Relaxed crystal structures

Ho2V2O7 (Fd-3m), relaxed in r2SCAN+U:
{"group": "Fd-3m", "origin": 2, "cell": {"a": 9.962}, "sites": [["Ho", "16c", 0, 0, 0], ["V", "16d", 0.5, 0.5, 0.5], ["O", "8a", 0.125, 0.125, 0.125], ["O", "48f", 0.419, 0.125, 0.125]]}

TbVO3 (Pnma), relaxed in HSE06:
{"group": "Pbnm", "cell": {"a": 5.279, "b": 5.663, "c": 7.541}, "sites": [["Tb", "4c", 0.9812, 0.0702, 0.25], ["V", "4b", 0.5, 0, 0], ["O", "4c", 0.1082, 0.4619, 0.25], ["O", "8d", 0.697, 0.3101, 0.055]]}

LaVO4 (I41/amd), relaxed in r2SCAN+U:
{"group": "I4_1/amd", "origin": 2, "cell": {"a": 7.468, "c": 6.546}, "sites": [["La", "4a", 0, 0.75, 0.125], ["V", "4b", 0, 0.25, 0.375], ["O", "16h", 0, 0.4269, 0.2086]]}

AcVO4 (I41/amd), relaxed in r2SCAN+U:
{"group": "I4_1/amd", "origin": 2, "cell": {"a": 7.643, "c": 6.715}, "sites": [["Ac", "4a", 0, 0.75, 0.125], ["V", "4b", 0, 0.25, 0.375], ["O", "16h", 0, 0.4237, 0.2134]]}
